Relaxed structures from a DFT study of gaseous SnMe3Et; name: ethyltrimethyltin

They can include metastable forms and fragments. An ion may have rearranged or come apart. Learned potentials proposed many of the starting structures.

The neutral form of SnMe3Et (5 C, 14 H and 1 Sn atoms, singlet), relaxed in ωB97X-D3(BJ):
20
pbc="F F F"
Sn -0.384 -0.348 0.103
C 0.232 -1.514 -1.579
H 1.315 -1.415 -1.745
H -0.288 -1.186 -2.492
H 0.006 -2.579 -1.417
C 0.672 -1.01 1.839
H 1.758 -0.901 1.698
H 0.378 -0.422 2.722
H 0.457 -2.07 2.044
C -2.485 -0.579 0.407
H -2.821 0.014 1.271
H -2.736 -1.634 0.595
H -3.046 -0.245 -0.479
C 1.595 1.918 -0.496
C 0.097 1.706 -0.262
H 2.19 1.594 0.375
H 1.843 2.977 -0.683
H 1.955 1.341 -1.364
H -0.485 2.05 -1.134
H -0.252 2.303 0.597

The cation of SnMe3Et (5 C, 14 H and 1 Sn atoms, charge +1, doublet), relaxed in ωB97X-D3(BJ):
20
pbc="F F F"
Sn -0.436 0.043 0.728
C 1.26 -0.731 1.706
H 1.584 -1.672 1.241
H 0.993 -0.93 2.756
H 2.082 -0.002 1.692
C -1.82 -1.304 -0.113
H -1.315 -2.211 -0.47
H -2.371 -0.829 -0.937
H -2.544 -1.588 0.668
C -1.111 1.964 1.266
H -1.658 1.885 2.218
H -0.263 2.648 1.405
H -1.793 2.363 0.503
C 1.265 -0.509 -1.988
C 0.687 0.719 -1.39
H 0.503 -1.253 -2.267
H 1.767 -0.209 -2.933
H 2.042 -0.97 -1.359
H 1.354 1.438 -0.896
H -0.226 1.147 -1.828
